Relaxed structures: Ti3Rh4Au

One point defect at a time was put into Ti3Rh4Au: Au-on-Rh antisite (11-fold site); Rh vacancy (14-fold site); Au vacancy. The perfect cell has 32 atoms. Its lattice was held, and the atoms relaxed.

A neutral Au-on-Rh antisite (11-fold site) in Ti3Rh4Au (R-3m), 32-atom cell, relaxed in r2SCAN:
{"group": "R3m", "cell": {"a": 8.738, "c": 21.554}, "sites": [["Au", "3a", 0, 0, 0.0004], ["Au", "3a", 0, 0, 0.6182], ["Au", "9b", 0.0051, 0.5026, 0.0002], ["Rh", "3a", 0, 0, 0.1318], ["Rh", "3a", 0, 0, 0.3879], ["Rh", "3a", 0, 0, 0.8687], ["Rh", "9b", 0.0001, 0.5, 0.8674], ["Rh", "9b", 0.0008, 0.5004, 0.6121], ["Rh", "9b", 0.0009, 0.5005, 0.3874], ["Rh", "9b", 0.1671, 0.3342, 0.4655], ["Ti", "3a", 0, 0, 0.2572], ["Ti", "3a", 0, 0, 0.498], ["Ti", "3a", 0, 0, 0.7464], ["Ti", "9b", 0.001, 0.5005, 0.7423], ["Ti", "9b", 0.1684, 0.3368, 0.8327], ["Ti", "9b", 0.1703, 0.3407, 0.5896]]}

A neutral Au-on-Rh antisite (11-fold site) in Ti3Rh4Au (R-3m), 32-atom cell, relaxed in PBEsol:
{"group": "R3m", "cell": {"a": 8.69, "c": 21.401}, "sites": [["Au", "3a", 0, 0, 0.3816], ["Au", "3a", 0, 0, 0.9997], ["Au", "9b", 0.1692, 0.3384, 0.3332], ["Rh", "3a", 0, 0, 0.1311], ["Rh", "3a", 0, 0, 0.6124], ["Rh", "3a", 0, 0, 0.8687], ["Rh", "9b", 0.0008, 0.5004, 0.8681], ["Rh", "9b", 0.1668, 0.3336, 0.4656], ["Rh", "9b", 0.167, 0.3341, 0.721], ["Rh", "9b", 0.1671, 0.3341, 0.9462], ["Ti", "3a", 0, 0, 0.2537], ["Ti", "3a", 0, 0, 0.5019], ["Ti", "3a", 0, 0, 0.7426], ["Ti", "9b", 0.0033, 0.5016, 0.5006], ["Ti", "9b", 0.0069, 0.5034, 0.7433], ["Ti", "9b", 0.1671, 0.3342, 0.5913]]}

A neutral Rh vacancy (14-fold site) in Ti3Rh4Au (R-3m), 32-atom cell, relaxed in r2SCAN:
{"group": "R3m", "cell": {"a": 8.738, "c": 21.554}, "sites": [["Au", "3a", 0, 0, 0.9937], ["Au", "9b", 0.1679, 0.3359, 0.3342], ["Rh", "3a", 0, 0, 0.1323], ["Rh", "3a", 0, 0, 0.3864], ["Rh", "3a", 0, 0, 0.6132], ["Rh", "9b", 0.1674, 0.3349, 0.2015], ["Rh", "9b", 0.1688, 0.3377, 0.4648], ["Rh", "9b", 0.1694, 0.3388, 0.7197], ["Rh", "9b", 0.1698, 0.3395, 0.9471], ["Ti", "3a", 0, 0, 0.2552], ["Ti", "3a", 0, 0, 0.5], ["Ti", "3a", 0, 0, 0.743], ["Ti", "9b", 0.001, 0.5005, 0.7435], ["Ti", "9b", 0.0152, 0.5076, 0.5016], ["Ti", "9b", 0.1686, 0.3372, 0.5903]]}

A neutral Rh vacancy (14-fold site) in Ti3Rh4Au (R-3m), 32-atom cell, relaxed in PBEsol:
{"group": "R3m", "cell": {"a": 8.69, "c": 21.401}, "sites": [["Au", "3a", 0, 0, 0.0064], ["Au", "9b", 0.0035, 0.5018, 0.9992], ["Rh", "3a", 0, 0, 0.387], ["Rh", "3a", 0, 0, 0.6145], ["Rh", "3a", 0, 0, 0.8678], ["Rh", "9b", 0.001, 0.5005, 0.1315], ["Rh", "9b", 0.0024, 0.5012, 0.869], ["Rh", "9b", 0.0054, 0.5027, 0.6135], ["Rh", "9b", 0.0066, 0.5033, 0.3858], ["Ti", "3a", 0, 0, 0.2576], ["Ti", "3a", 0, 0, 0.5002], ["Ti", "3a", 0, 0, 0.7447], ["Ti", "9b", 0.0036, 0.5018, 0.7427], ["Ti", "9b", 0.167, 0.3341, 0.59], ["Ti", "9b", 0.1745, 0.349, 0.8316]]}

A neutral Au vacancy in Ti3Rh4Au (R-3m), 32-atom cell, relaxed in r2SCAN:
{"group": "R-3m", "cell": {"a": 8.738, "c": 21.554}, "sites": [["Au", "9e", 0, 0.5, 0], ["Rh", "6c", 0, 0, 0.1303], ["Rh", "6c", 0, 0, 0.3875], ["Rh", "18h", 0.0027, 0.5014, 0.8685], ["Rh", "18h", 0.0168, 0.5084, 0.6174], ["Ti", "3b", 0, 0, 0.5], ["Ti", "6c", 0, 0, 0.2588], ["Ti", "9d", 0, 0.5, 0.5], ["Ti", "18h", 0.0004, 0.5002, 0.7431]]}

A neutral Au vacancy in Ti3Rh4Au (R-3m), 32-atom cell, relaxed in PBEsol:
{"group": "R-3m", "cell": {"a": 8.69, "c": 21.401}, "sites": [["Au", "9e", 0, 0.5, 0], ["Rh", "6c", 0, 0, 0.13], ["Rh", "6c", 0, 0, 0.3872], ["Rh", "18h", 0.0027, 0.5013, 0.8688], ["Rh", "18h", 0.0178, 0.5089, 0.6179], ["Ti", "3b", 0, 0, 0.5], ["Ti", "6c", 0, 0, 0.2591], ["Ti", "9d", 0, 0.5, 0.5], ["Ti", "18h", 0.0001, 0.5001, 0.2569]]}
